Relaxed structures from a DFT study of a Si dangling bond (backed by two Si and one O) near the interface of HfSiO4 on Si(001)

They can include metastable forms and reference structures, such as a clean host or a free molecule. Learned potentials proposed many of the starting structures, and made any amorphous part.

A reaction's end (H5Hf19O88Si123, charge +1), relaxed in r2SCAN:
235
Lattice="10.8885 0 0 0 10.8885 0 -1.2979 0.0441 32.6726" pbc="T T T"
O 9.27 1.438 0.133
O 3.612 6.835 0.079
O 1.2 4.003 0.152
Si 4.888 5.844 0.389
Si 5.633 10.257 0.417
Si 0.206 5.293 0.473
Si 8.118 2.506 0.621
Si 1.959 2.654 0.572
Si 7.442 8.666 0.595
Si 10.337 0.321 0.678
Si 2.554 7.945 0.704
H 3.406 3.169 1.05
Si 9.312 4.199 1.734
Si 6.5 1.241 1.753
Si 6.479 6.906 1.798
Si 3.852 9.543 1.831
Si 9.186 9.56 1.876
Si 4.039 4.273 1.998
Si 0.957 1.355 2.142
Si 1.103 6.766 2.053
Si 7.894 5.505 3.099
Si 5.26 2.674 3.198
Si 10.565 8.193 3.234
Si 2.498 10.88 3.241
Si 7.859 0.025 3.274
Si 10.544 2.876 3.317
Si 5.123 8.165 3.271
Si 2.466 5.418 3.369
Si 6.595 4.108 4.535
Si 3.815 1.397 4.589
Si 9.214 1.422 4.615
Si 9.2 6.83 4.573
Si 1.089 9.536 4.582
Si 6.503 9.536 4.621
Si 1.077 4.093 4.704
Si 3.83 6.815 4.674
Si 10.618 0.041 5.927
Si 5.154 0.026 5.965
Si 2.451 2.713 5.998
Si 7.889 2.77 5.982
Si 5.218 5.435 5.952
Si 10.58 5.499 5.969
Si 2.43 8.186 5.979
Si 7.866 8.175 5.97
Si 1.077 1.359 7.349
Si 6.517 1.396 7.315
Si 3.826 4.101 7.311
Si 9.252 4.12 7.349
Si 1.058 6.842 7.328
Si 3.795 9.555 7.34
Si 9.253 9.558 7.287
Si 6.533 6.807 7.354
Si 7.886 0.019 8.648
Si 2.445 5.471 8.648
Si 2.436 0.011 8.718
Si -0.278 2.744 8.698
Si 5.172 2.751 8.679
Si 7.893 5.461 8.725
Si -0.291 8.209 8.672
Si 5.156 8.182 8.697
Si 3.825 1.398 10.037
Si 9.217 1.373 10.033
Si 1.11 4.117 10.031
Si 3.773 6.82 10.049
Si 6.544 9.552 10.039
Si 6.512 4.095 10.072
Si 9.255 6.854 10.051
Si 1.065 9.528 10.064
Si 5.186 0.037 11.389
Si 7.85 2.702 11.424
Si 2.496 2.78 11.389
Si -0.252 5.491 11.375
Si 5.141 5.473 11.411
Si 2.421 8.167 11.436
Si 7.888 8.192 11.426
Si -0.317 10.896 11.382
Si 1.103 1.38 12.634
Si 9.247 4.118 12.665
Si 3.83 9.559 12.723
Si 3.831 4.122 12.831
Si 1.069 6.806 12.829
Si 6.494 6.833 12.769
Si 9.232 9.559 12.805
Si 6.488 1.357 12.851
Si -0.23 2.758 13.93
Si 2.439 0.043 14.007
Si 7.852 5.402 14.045
Si 5.167 8.247 14.144
Si 5.152 2.747 14.244
Si 2.468 5.475 14.207
Si -0.322 8.175 14.169
Si 7.849 10.865 14.213
Si 9.316 1.452 15.295
Si 1.052 4.038 15.42
Si 9.085 6.824 15.434
Si 1.149 9.567 15.405
Si 3.665 1.382 15.508
Si 6.602 4.076 15.578
Si 3.855 6.872 15.552
Si 6.521 9.497 15.687
Si -0.132 0.197 16.61
Si -0.501 5.304 16.586
Si 5.621 5.876 16.717
Si 8.356 2.97 16.796
Si 2.733 8.527 16.825
Si 4.895 10.791 16.825
Si 2.01 2.447 16.889
Si 7.318 7.546 16.887
O 9.359 4.205 17.25
O 0.896 1.276 17.374
O 3.847 9.639 17.521
H 9.974 10.336 17.623
O 0.321 6.187 17.67
O 5.351 0.819 18.11
O 8.198 2.04 18.097
H 5.246 5.521 18.108
O 2.067 8.212 18.286
O 2.372 2.988 18.369
O 7.623 7.542 18.499
Hf 0.57 7.17 19.314
O 3.138 0.643 19.615
Si 4.771 1 19.605
O -0.327 0.454 19.838
O 9.898 8.567 19.772
Hf 3.182 9.417 19.893
Hf 8.824 1.725 19.956
Hf 1.503 2.098 19.975
O 9.799 5.888 20.004
O -0.13 3.261 20.142
O 4.142 7.734 20.094
O 5.078 2.448 20.225
O 4.319 5.049 20.243
O 7.495 0.39 20.302
O 1.93 6.252 20.324
O 1.256 9.217 20.343
O 8.308 3.64 20.448
Hf 8.233 7.295 20.362
Si -0.243 9.846 20.508
O 5.186 10.537 20.472
Si 9.7 4.39 20.717
Si 3.501 6.37 20.733
Si 4.226 3.621 20.998
O 2.687 3.168 21.09
O 7.584 8.989 21.273
Si 6.607 10.363 21.439
O 7.032 6.226 21.652
O 1.372 0.949 21.887
O 9.32 1.663 22.109
O 3.154 9.757 22.054
O -0.64 9.907 22.071
O 9.946 4.731 22.293
O 3.605 6.566 22.316
O 9.282 7.361 22.35
O 4.889 3.884 22.49
O 5.721 9.242 22.608
Si 2.652 0.293 22.712
O 6.899 0.566 22.655
O 3.825 1.347 22.914
Si 8.003 1.669 23.121
Si 9.648 6.033 23.222
Hf 7.332 8.002 23.193
Hf -0.196 0.402 23.308
Hf 6.542 5.044 23.308
Hf 4.116 8.188 23.318
O 7.314 3.108 23.367
O 5.723 6.961 23.897
O 2.058 7.996 24.015
O 8.235 5.896 24.052
O 1.84 10.903 24.104
Hf 4.571 2.678 24.176
O 0.03 6.175 24.189
O 8.888 0.994 24.353
O 7.825 9.132 24.669
Si 1.332 6.815 24.877
O 5.679 1.313 25.009
O -0.243 10.023 24.957
O 5.614 4.386 25.163
O 2.443 5.669 25.207
O 3.952 9.198 25.167
O 3.015 3.112 25.321
Hf 1.723 9.43 25.712
Hf 8.848 10.32 25.786
Si 2.529 4.388 26.19
O 0.961 7.672 26.203
Si 5.905 1.099 26.57
Si 4.523 9.265 26.683
O 7.438 0.677 26.917
O -1.062 1.179 26.948
O 1.066 4.276 26.916
O 5.647 8.162 27.069
O 5.06 10.727 27.063
Hf 5.715 4.42 27.182
O 1.182 10.589 27.247
O 5.63 2.494 27.307
O 3.583 4.604 27.444
O 8.969 9.184 27.411
O 3.164 9.1 27.537
O 7.629 4.714 27.725
Si 0.198 0.767 27.813
O 1.142 2.007 28.364
O 5.189 6.135 28.64
Si 5.79 7.648 28.624
Hf 8.396 1.098 28.668
Hf 0.602 4.084 28.756
O 9.573 3.211 28.886
Si 8.458 8.897 28.903
O 3.575 0.84 29.022
Si 8.646 4.603 28.975
O -0.921 5.615 29.049
O 7.373 7.682 29.009
O -0.6 0.325 29.195
Si 2.337 1.68 29.522
O 7.838 10.272 29.483
O 5.243 3.796 29.558
O 1.617 5.697 29.641
O 4.889 8.553 29.598
Hf 3.333 9.772 29.631
Hf 3.686 5.035 29.663
O 7.183 2.076 29.799
O -1.095 8.51 29.818
O 2.412 3.286 29.884
O 1.602 8.741 29.918
O 7.724 4.56 30.322
Si 6.553 3.405 30.425
Hf 0.171 7.004 30.365
O 1.619 0.609 30.533
Hf 0.192 10.08 30.706
O 3.854 10.268 31.548
O 3.997 5.404 31.568
O -0.959 6.099 31.715
H 6.573 8.285 31.908
O 6.125 3.205 31.967
O 0.394 8.417 32.049
H 1.267 2.095 32.053
O -0.966 10.825 32.076

A reaction's end (H5Hf19O88Si123, charge +1), relaxed in r2SCAN:
235
Lattice="10.8885 0 0 0 10.8885 0 -1.2979 0.0441 32.6726" pbc="T T T"
O 9.231 1.411 0.145
O 1.164 3.913 0.147
O 3.591 6.817 0.081
Si 4.847 5.8 0.411
Si 5.608 10.248 0.42
Si 0.227 5.255 0.463
Si 8.093 2.498 0.616
Si 2.496 3.12 0.586
Si 7.404 8.641 0.593
Si 10.276 0.273 0.673
Si 2.542 7.932 0.709
H 1.902 1.695 1.035
Si 6.474 1.233 1.748
Si 9.309 4.193 1.706
Si 6.453 6.876 1.791
Si 3.838 9.526 1.843
Si 9.144 9.524 1.887
Si 3.908 4.223 1.982
Si 1.099 6.744 2.058
Si 0.897 1.234 2.19
Si 7.884 5.489 3.088
Si 5.207 2.665 3.164
Si 10.55 8.168 3.232
Si 7.848 0.028 3.27
Si 10.594 2.909 3.273
Si 5.127 8.158 3.277
Si 2.491 10.833 3.29
Si 2.492 5.466 3.409
Si 6.569 4.085 4.504
Si 3.809 1.389 4.597
Si 9.248 1.419 4.578
Si 9.186 6.812 4.573
Si 1.069 9.496 4.607
Si 6.502 9.536 4.623
Si 1.097 4.113 4.705
Si 3.836 6.842 4.711
Si 10.616 0.033 5.929
Si 7.899 2.767 5.945
Si 5.222 5.427 5.949
Si 5.152 0.021 5.97
Si 2.447 2.709 6
Si 10.574 5.491 5.971
Si 2.43 8.187 6.015
Si 7.862 8.168 5.969
Si 1.075 1.356 7.349
Si 6.532 1.392 7.298
Si 3.828 4.097 7.31
Si 9.243 4.112 7.342
Si 1.054 6.829 7.338
Si 9.248 9.551 7.287
Si 6.532 6.8 7.354
Si 3.792 9.563 7.357
Si 7.885 0.014 8.647
Si 2.434 0.017 8.729
Si -0.285 2.738 8.695
Si 5.182 2.746 8.668
Si 2.444 5.461 8.653
Si 7.892 5.457 8.725
Si -0.292 8.204 8.674
Si 5.154 8.176 8.699
Si 3.832 1.401 10.036
Si 9.215 1.368 10.033
Si 1.106 4.109 10.031
Si 6.543 9.547 10.039
Si 6.512 4.092 10.072
Si 3.771 6.815 10.05
Si 9.254 6.85 10.051
Si 1.063 9.526 10.066
Si 5.185 0.034 11.389
Si 7.848 2.698 11.424
Si 2.498 2.779 11.389
Si -0.252 5.487 11.376
Si 5.141 5.469 11.412
Si 2.419 8.164 11.437
Si 7.887 8.188 11.426
Si -0.319 10.892 11.383
Si 1.105 1.377 12.632
Si 9.246 4.114 12.665
Si 3.83 9.556 12.723
Si 3.83 4.121 12.833
Si 1.068 6.804 12.83
Si 6.494 6.83 12.769
Si 9.231 9.556 12.806
Si 6.487 1.353 12.851
Si -0.23 2.755 13.929
Si 2.439 0.04 14.007
Si 7.852 5.399 14.045
Si 5.167 8.244 14.144
Si 5.152 2.744 14.244
Si 2.467 5.474 14.209
Si -0.323 8.173 14.17
Si 7.848 10.863 14.214
Si 9.317 1.45 15.295
Si 1.051 4.037 15.42
Si 9.084 6.822 15.434
Si 1.149 9.565 15.404
Si 3.664 1.38 15.507
Si 6.601 4.075 15.578
Si 3.854 6.871 15.553
Si 6.519 9.496 15.687
Si -0.132 0.195 16.611
Si -0.501 5.303 16.587
Si 5.621 5.874 16.718
Si 8.356 2.968 16.796
Si 2.732 8.527 16.825
Si 4.894 10.79 16.826
Si 2.009 2.446 16.888
Si 7.317 7.545 16.887
O 9.359 4.203 17.251
O 0.897 1.274 17.375
O 3.845 9.639 17.522
H 9.976 10.334 17.624
O 0.32 6.185 17.671
O 5.351 0.82 18.11
O 8.196 2.04 18.097
H 5.248 5.518 18.108
O 2.063 8.213 18.285
O 2.371 2.989 18.367
O 7.622 7.542 18.498
Hf 0.569 7.171 19.314
O 3.137 0.645 19.614
Si 4.77 1.002 19.604
O -0.33 0.456 19.837
O 9.897 8.568 19.772
Hf 3.18 9.419 19.892
Hf 8.822 1.728 19.956
Hf 1.502 2.101 19.973
O 9.798 5.889 20.004
O -0.133 3.263 20.141
O 4.142 7.737 20.086
O 5.077 2.45 20.224
O 4.318 5.051 20.241
O 7.494 0.392 20.303
O 1.93 6.256 20.326
O 1.254 9.22 20.342
O 8.306 3.643 20.449
Hf 8.231 7.296 20.362
Si -0.246 9.848 20.507
O 5.185 10.539 20.471
Si 9.699 4.392 20.717
Si 3.502 6.374 20.73
Si 4.226 3.624 20.997
O 2.686 3.171 21.087
O 7.584 8.991 21.272
Si 6.605 10.364 21.438
O 7.03 6.231 21.653
O 1.371 0.953 21.883
O 9.316 1.668 22.11
O 3.154 9.76 22.052
O -0.643 9.91 22.07
O 9.945 4.732 22.292
O 3.61 6.574 22.312
O 9.281 7.363 22.349
O 4.889 3.887 22.488
O 5.721 9.243 22.607
Si 2.652 0.297 22.708
O 6.897 0.565 22.656
O 3.826 1.348 22.911
Si 7.999 1.668 23.122
Si 9.648 6.035 23.22
Hf 7.332 8.004 23.193
Hf -0.198 0.406 23.306
Hf 6.538 5.048 23.309
Hf 4.117 8.192 23.321
O 7.3 3.102 23.373
O 5.723 6.964 23.9
O 2.061 8.002 24.013
O 8.235 5.895 24.051
O 1.837 10.906 24.098
Hf 4.584 2.673 24.175
O 0.032 6.18 24.184
O 8.886 0.995 24.354
O 7.824 9.131 24.671
Si 1.334 6.82 24.873
O 5.669 1.294 25.02
O -0.245 10.025 24.954
O 5.617 4.387 25.162
O 2.446 5.675 25.198
O 3.955 9.213 25.17
O 3.026 3.117 25.312
Hf 1.721 9.437 25.704
Hf 8.847 10.321 25.786
Si 2.535 4.393 26.181
O 0.96 7.678 26.198
Si 5.897 1.097 26.582
Si 4.523 9.271 26.688
O 7.431 0.668 26.924
O -1.064 1.18 26.948
O 1.07 4.276 26.901
O 5.663 8.182 27.065
O 5.035 10.739 27.096
Hf 5.714 4.425 27.181
O 1.209 10.627 27.22
O 5.629 2.497 27.31
O 3.586 4.616 27.435
O 8.984 9.189 27.411
O 3.168 9.081 27.542
O 7.626 4.726 27.724
Si 0.204 0.775 27.807
O 1.119 2.02 28.387
O 5.196 6.146 28.629
Si 5.811 7.652 28.614
Hf 8.403 1.098 28.666
Hf 0.598 4.109 28.741
O 9.572 3.225 28.875
Si 8.473 8.902 28.905
Si 8.645 4.614 28.972
O -0.925 5.631 29.046
O 7.392 7.682 29
O 3.503 0.836 29.076
O -0.589 0.302 29.181
O 7.84 10.275 29.48
Si 2.286 1.708 29.577
O 5.244 3.81 29.552
O 1.62 5.734 29.619
O 4.92 8.554 29.601
Hf 3.358 9.759 29.624
Hf 3.686 5.053 29.66
O 7.184 2.082 29.788
O -1.088 8.521 29.828
O 2.403 3.328 29.861
O 1.608 8.8 29.919
O 7.724 4.565 30.321
Si 6.552 3.41 30.417
Hf 0.175 7.025 30.366
O 1.531 0.746 30.657
Hf 0.203 10.122 30.734
O 3.965 5.383 31.577
O 3.82 10.262 31.552
O -0.914 6.073 31.715
H 6.554 8.279 31.906
O 6.118 3.2 31.957
O 0.402 8.425 32.048
H 1.849 2.518 32.114
O -1.022 10.791 32.081

A reaction's end (H5Hf19O88Si123, charge +1), relaxed in r2SCAN:
235
Lattice="10.8885 0 0 0 10.8885 0 -1.2979 0.0441 32.6726" pbc="T T T"
O 1.252 3.971 0.062
O 3.647 6.844 0.1
O 9.264 1.462 0.163
Si 5.515 9.925 0.301
Si 0.302 5.263 0.439
Si 4.859 5.773 0.421
Si 8.204 2.61 0.637
Si 7.502 8.611 0.593
Si 10.367 0.369 0.691
Si 2.315 2.907 0.744
Si 2.562 7.927 0.704
H 5.938 0.635 0.858
Si 9.405 4.254 1.752
Si 6.481 6.87 1.791
Si 3.859 4.187 1.909
Si 3.818 9.518 1.887
Si 9.2 9.604 1.887
Si 1.065 1.441 2.033
Si 6.672 1.5 2.013
Si 1.124 6.756 2.059
Si 7.928 5.524 3.104
Si 2.483 0.046 3.241
Si 10.575 8.2 3.224
Si 7.902 0.018 3.347
Si 5.169 2.79 3.254
Si 10.617 2.871 3.296
Si 5.156 8.159 3.284
Si 2.519 5.459 3.391
Si 3.817 1.406 4.619
Si 9.269 1.463 4.631
Si 6.606 4.154 4.552
Si 9.218 6.851 4.585
Si 1.103 9.552 4.573
Si 1.104 4.128 4.7
Si 3.842 6.849 4.706
Si 6.502 9.545 4.651
Si 10.646 0.057 5.939
Si 5.161 0.046 5.99
Si 2.456 2.739 6.011
Si 7.903 2.794 5.98
Si 5.236 5.474 5.98
Si 10.597 5.512 5.975
Si 2.443 8.222 5.993
Si 7.884 8.191 5.987
Si 6.538 1.417 7.321
Si 3.842 4.12 7.321
Si 1.074 6.861 7.331
Si 9.271 9.579 7.295
Si 1.093 1.382 7.365
Si 9.262 4.142 7.356
Si 6.551 6.834 7.38
Si 3.8 9.58 7.363
Si 2.447 0.037 8.739
Si 7.901 0.039 8.656
Si -0.271 2.762 8.707
Si 5.189 2.77 8.686
Si 2.458 5.49 8.654
Si 7.908 5.479 8.741
Si -0.275 8.224 8.679
Si 5.165 8.204 8.714
Si 3.842 1.42 10.049
Si 9.228 1.391 10.043
Si 1.122 4.135 10.037
Si 6.557 9.573 10.049
Si 6.525 4.112 10.084
Si 3.784 6.836 10.059
Si 9.271 6.873 10.061
Si 1.076 9.545 10.074
Si -0.308 0.022 11.39
Si 5.199 0.056 11.399
Si 7.86 2.717 11.434
Si 2.507 2.798 11.396
Si -0.239 5.507 11.384
Si 5.151 5.488 11.42
Si 2.43 8.183 11.445
Si 7.9 8.209 11.433
Si 1.115 1.395 12.637
Si 9.258 4.133 12.671
Si 3.842 9.574 12.729
Si 3.84 4.137 12.839
Si 1.079 6.822 12.838
Si 6.505 6.848 12.773
Si 9.242 9.574 12.813
Si 6.499 1.372 12.862
Si -0.22 2.77 13.933
Si 2.448 0.055 14.012
Si 7.86 5.415 14.049
Si 5.178 8.26 14.148
Si 2.475 5.487 14.213
Si -0.314 8.189 14.177
Si 7.859 10.878 14.222
Si 5.159 2.759 14.252
Si 9.329 1.464 15.3
Si 1.06 4.048 15.425
Si 9.092 6.836 15.438
Si 1.158 9.58 15.412
Si 3.672 1.391 15.514
Si 6.609 4.089 15.582
Si 3.864 6.883 15.553
Si 6.529 9.509 15.692
Si -0.122 0.21 16.619
Si -0.498 5.311 16.586
Si 5.627 5.887 16.721
Si 8.362 2.979 16.796
Si 2.741 8.532 16.825
Si 4.9 10.798 16.829
Si 2.018 2.458 16.895
Si 7.323 7.556 16.888
O 9.365 4.212 17.256
O 0.904 1.289 17.392
O 3.854 9.643 17.527
H 9.98 10.344 17.625
O 0.326 6.196 17.666
O 5.352 0.828 18.113
O 8.195 2.043 18.091
H 5.253 5.535 18.112
O 2.08 8.206 18.287
O 2.383 3 18.373
O 7.621 7.548 18.5
Hf 0.569 7.172 19.312
O 3.134 0.643 19.614
Si 4.766 0.999 19.606
O -0.338 0.452 19.834
O 9.895 8.563 19.771
Hf 3.181 9.414 19.883
Hf 8.816 1.723 19.95
Hf 1.499 2.098 19.964
O 9.798 5.885 19.997
O -0.139 3.255 20.132
O 4.133 7.73 20.122
O 5.074 2.444 20.233
O 4.312 5.042 20.241
O 7.488 0.386 20.296
O 1.92 6.245 20.323
O 1.252 9.219 20.331
O 8.299 3.639 20.439
Hf 8.231 7.289 20.36
Si -0.249 9.844 20.503
O 5.181 10.529 20.464
Si 9.693 4.386 20.707
Si 3.489 6.356 20.739
Si 4.218 3.616 21
O 2.678 3.165 21.088
O 7.59 8.986 21.269
Si 6.602 10.354 21.431
O 7.028 6.22 21.649
O 1.362 0.95 21.877
O 3.143 9.754 22.044
O 9.306 1.662 22.105
O -0.643 9.904 22.068
O 9.934 4.72 22.284
O 3.585 6.534 22.325
O 9.278 7.353 22.35
O 4.879 3.879 22.492
O 5.719 9.228 22.587
Si 2.642 0.291 22.7
O 6.888 0.555 22.65
O 3.817 1.341 22.904
Si 7.988 1.659 23.117
Si 9.641 6.019 23.216
Hf 7.327 7.995 23.187
Hf -0.208 0.406 23.299
Hf 6.529 5.04 23.307
Hf 4.109 8.178 23.288
O 7.288 3.091 23.372
O 5.716 6.952 23.886
O 8.229 5.882 24.048
O 2.061 7.979 24.022
O 1.826 10.899 24.089
Hf 4.569 2.66 24.177
O 0.032 6.152 24.171
O 8.875 0.987 24.348
O 7.811 9.127 24.665
Si 1.319 6.8 24.878
O 5.638 1.269 25.024
O -0.254 10.027 24.954
O 3.976 9.225 25.105
O 5.605 4.365 25.166
O 2.426 5.66 25.232
O 3.005 3.101 25.306
Hf 1.699 9.424 25.681
Hf 8.835 10.315 25.784
Si 2.513 4.363 26.195
O 0.915 7.675 26.181
Si 5.878 1.065 26.584
Si 4.534 9.227 26.619
O 7.423 0.67 26.915
O -1.064 1.156 26.942
O 1.051 4.236 26.917
O 5.639 8.107 27.004
O 5.049 10.676 27.093
Hf 5.695 4.385 27.185
O 1.207 10.586 27.246
O 5.591 2.456 27.323
O 3.566 4.566 27.448
O 3.152 9.025 27.441
O 8.959 9.176 27.406
O 7.612 4.68 27.72
Si 0.194 0.744 27.812
O 1.114 1.984 28.398
O 5.185 6.094 28.611
Si 5.779 7.607 28.567
Hf 8.386 1.087 28.668
Hf 0.59 4.066 28.762
O 9.558 3.193 28.881
Si 8.435 8.889 28.896
Si 8.633 4.584 28.967
O -0.936 5.6 29.034
O 7.352 7.669 28.974
O 3.493 0.786 29.071
O -0.616 0.283 29.178
O 4.854 8.514 29.517
Hf 3.267 9.684 29.482
O 7.8 10.263 29.463
Si 2.281 1.664 29.589
O 5.234 3.771 29.576
O 1.61 5.693 29.619
Hf 3.672 5.009 29.678
O 7.181 2.062 29.819
O -1.143 8.5 29.835
O 1.525 8.734 29.811
O 2.397 3.278 29.892
O 7.717 4.553 30.319
Hf 0.155 7.008 30.323
Si 6.55 3.396 30.436
O 1.528 0.67 30.637
Hf 0.167 10.088 30.73
O 3.709 10.027 31.477
O 3.977 5.38 31.577
O -0.939 6.12 31.707
H 6.651 8.249 31.906
O 6.134 3.216 31.99
O 0.454 8.423 32.027
O -1.068 10.767 32.05
H 1.737 2.246 32.338

A reaction's end (H5Hf19O88Si123, charge +1), relaxed in r2SCAN:
235
Lattice="10.8885 0 0 0 10.8885 0 -1.2979 0.0441 32.6726" pbc="T T T"
O 9.254 1.421 0.132
O 1.201 3.931 0.067
O 3.562 6.752 0.059
Si 5.77 10.257 0.318
Si 0.248 5.225 0.429
Si 4.833 5.748 0.405
Si 8.117 2.502 0.613
Si 7.505 8.61 0.575
Si 10.358 0.342 0.681
Si 2.283 2.888 0.746
Si 2.521 7.874 0.674
Si 9.316 4.201 1.714
Si 4.063 9.346 1.663
Si 6.503 1.226 1.75
Si 6.455 6.876 1.77
Si 3.857 4.144 1.891
Si 9.206 9.565 1.874
Si 0.98 1.48 2.055
Si 1.097 6.718 2.055
H 3.22 10.574 2.188
Si 5.2 2.68 3.13
Si 7.88 5.493 3.079
Si 10.548 8.158 3.212
Si 7.871 0.023 3.268
Si 10.539 2.902 3.31
Si 5.176 8.14 3.321
Si 2.515 5.427 3.37
Si 2.267 0.193 3.467
Si 6.564 4.084 4.494
Si 3.847 1.439 4.637
Si 9.219 1.433 4.602
Si 9.182 6.815 4.569
Si 1.044 9.468 4.615
Si 6.525 9.557 4.637
Si 1.083 4.123 4.69
Si 3.82 6.823 4.695
Si 10.604 0.049 5.935
Si 5.221 5.431 5.942
Si 5.157 0.024 5.987
Si 2.435 2.744 6.015
Si 7.874 2.772 5.96
Si 10.575 5.501 5.969
Si 2.44 8.186 6.012
Si 7.869 8.173 5.977
Si 6.521 1.405 7.319
Si 3.828 4.116 7.322
Si 9.24 4.118 7.338
Si 1.05 6.84 7.338
Si 9.249 9.556 7.298
Si 1.077 1.363 7.353
Si 6.531 6.802 7.353
Si 3.792 9.564 7.361
Si 2.433 0.021 8.731
Si 7.883 0.024 8.654
Si -0.289 2.746 8.695
Si 5.171 2.756 8.683
Si 2.44 5.476 8.659
Si 7.892 5.46 8.726
Si -0.291 8.212 8.682
Si 5.155 8.177 8.701
Si 3.824 1.406 10.044
Si 9.214 1.376 10.038
Si 1.103 4.116 10.032
Si 6.541 9.551 10.042
Si 6.51 4.1 10.077
Si 3.77 6.824 10.057
Si 9.252 6.855 10.054
Si 1.063 9.533 10.072
Si 5.183 0.04 11.391
Si 7.846 2.705 11.428
Si 2.491 2.785 11.394
Si -0.255 5.492 11.378
Si 5.138 5.476 11.416
Si 2.418 8.172 11.443
Si 7.886 8.193 11.429
Si -0.32 10.9 11.387
Si 1.101 1.384 12.638
Si 9.244 4.12 12.668
Si 3.828 9.563 12.727
Si 3.827 4.126 12.835
Si 1.066 6.809 12.832
Si 6.491 6.836 12.772
Si 9.229 9.562 12.808
Si 6.485 1.359 12.853
Si -0.233 2.761 13.933
Si 2.437 0.046 14.011
Si 7.849 5.405 14.047
Si 5.165 8.25 14.148
Si 5.149 2.749 14.246
Si 2.464 5.479 14.21
Si -0.325 8.177 14.172
Si 7.846 10.868 14.216
Si 9.313 1.454 15.297
Si 1.049 4.041 15.423
Si 9.082 6.827 15.435
Si 1.146 9.569 15.407
Si 3.662 1.385 15.51
Si 6.598 4.079 15.58
Si 3.852 6.875 15.554
Si 6.518 9.5 15.689
Si -0.136 0.199 16.611
Si -0.505 5.307 16.588
Si 5.618 5.879 16.719
Si 8.352 2.972 16.797
Si 2.73 8.53 16.826
Si 4.892 10.793 16.827
Si 2.007 2.45 16.891
Si 7.315 7.548 16.889
O 9.355 4.207 17.251
O 0.894 1.279 17.374
O 3.845 9.642 17.52
H 9.972 10.338 17.624
O 0.318 6.191 17.669
O 5.349 0.822 18.11
O 8.193 2.041 18.095
H 5.244 5.523 18.109
O 2.064 8.214 18.286
O 2.37 2.991 18.369
O 7.62 7.544 18.499
Hf 0.567 7.172 19.315
O 3.135 0.645 19.614
Si 4.768 1.002 19.605
O -0.33 0.455 19.835
O 9.895 8.569 19.771
Hf 3.179 9.419 19.895
Hf 8.821 1.726 19.955
Hf 1.501 2.102 19.977
O 9.797 5.889 20.002
O -0.133 3.264 20.14
O 4.138 7.736 20.094
O 5.076 2.45 20.225
O 4.317 5.049 20.241
O 7.492 0.39 20.3
O 1.927 6.252 20.322
O 1.252 9.217 20.342
O 8.305 3.642 20.444
Hf 8.23 7.295 20.363
Si -0.247 9.848 20.507
O 5.184 10.538 20.47
Si 9.697 4.391 20.716
Si 3.498 6.369 20.732
Si 4.225 3.623 20.999
O 2.685 3.173 21.089
O 7.584 8.99 21.272
Si 6.605 10.363 21.438
O 7.029 6.227 21.651
O 1.371 0.952 21.882
O 9.316 1.667 22.105
O 3.151 9.76 22.05
O -0.643 9.91 22.07
O 9.941 4.732 22.291
O 3.601 6.564 22.314
O 9.28 7.362 22.348
O 4.888 3.885 22.49
O 5.72 9.242 22.602
Si 2.652 0.297 22.708
O 6.897 0.567 22.653
O 3.825 1.35 22.906
Si 8 1.67 23.118
Si 9.645 6.034 23.22
Hf 7.33 8.004 23.193
Hf -0.197 0.407 23.306
Hf 6.537 5.045 23.311
Hf 4.115 8.188 23.312
O 7.308 3.106 23.369
O 5.72 6.963 23.895
O 2.061 7.998 24.015
O 8.232 5.899 24.051
O 1.839 10.908 24.099
Hf 4.57 2.675 24.179
O 0.03 6.179 24.183
O 8.888 0.999 24.349
O 7.821 9.138 24.664
Si 1.329 6.818 24.876
O 5.659 1.294 25.013
O -0.244 10.028 24.953
O 5.609 4.382 25.16
O 2.436 5.67 25.207
O 3.961 9.212 25.151
O 3.008 3.113 25.313
Hf 1.723 9.435 25.705
Hf 8.847 10.325 25.782
Si 2.522 4.386 26.189
O 0.953 7.68 26.197
Si 5.899 1.091 26.574
Si 4.532 9.256 26.667
O 7.439 0.684 26.912
O -1.06 1.176 26.944
O 1.06 4.27 26.913
O 5.648 8.144 27.045
O 5.071 10.709 27.082
Hf 5.705 4.415 27.183
O 1.196 10.603 27.239
O 5.616 2.488 27.304
O 3.577 4.602 27.439
O 8.97 9.185 27.401
O 3.165 9.09 27.512
O 7.62 4.711 27.719
Si 0.201 0.769 27.81
O 1.124 2.013 28.38
O 5.191 6.128 28.631
Si 5.795 7.639 28.604
Hf 8.399 1.099 28.664
Hf 0.594 4.088 28.755
O 9.563 3.211 28.876
Si 8.461 8.898 28.895
O 3.533 0.852 29.006
Si 8.637 4.6 28.968
O -0.932 5.616 29.04
O 7.377 7.681 28.992
O -0.597 0.313 29.186
Si 2.313 1.695 29.548
O 5.237 3.793 29.549
O 7.836 10.272 29.473
O 1.614 5.713 29.619
O 4.893 8.549 29.57
Hf 3.345 9.779 29.587
Hf 3.68 5.037 29.666
O 7.176 2.073 29.789
O -1.091 8.513 29.806
O 2.4 3.305 29.881
O 1.618 8.772 29.917
O 7.716 4.557 30.316
Hf 0.163 7.004 30.348
Si 6.545 3.401 30.417
O 1.597 0.654 30.584
Hf 0.2 10.098 30.709
O 3.939 10.321 31.474
O 3.992 5.381 31.57
O -0.948 6.092 31.703
H 6.671 8.196 31.91
O 6.12 3.195 31.96
O 0.39 8.409 32.035
O -0.98 10.799 32.078
H 1.655 2.176 32.341
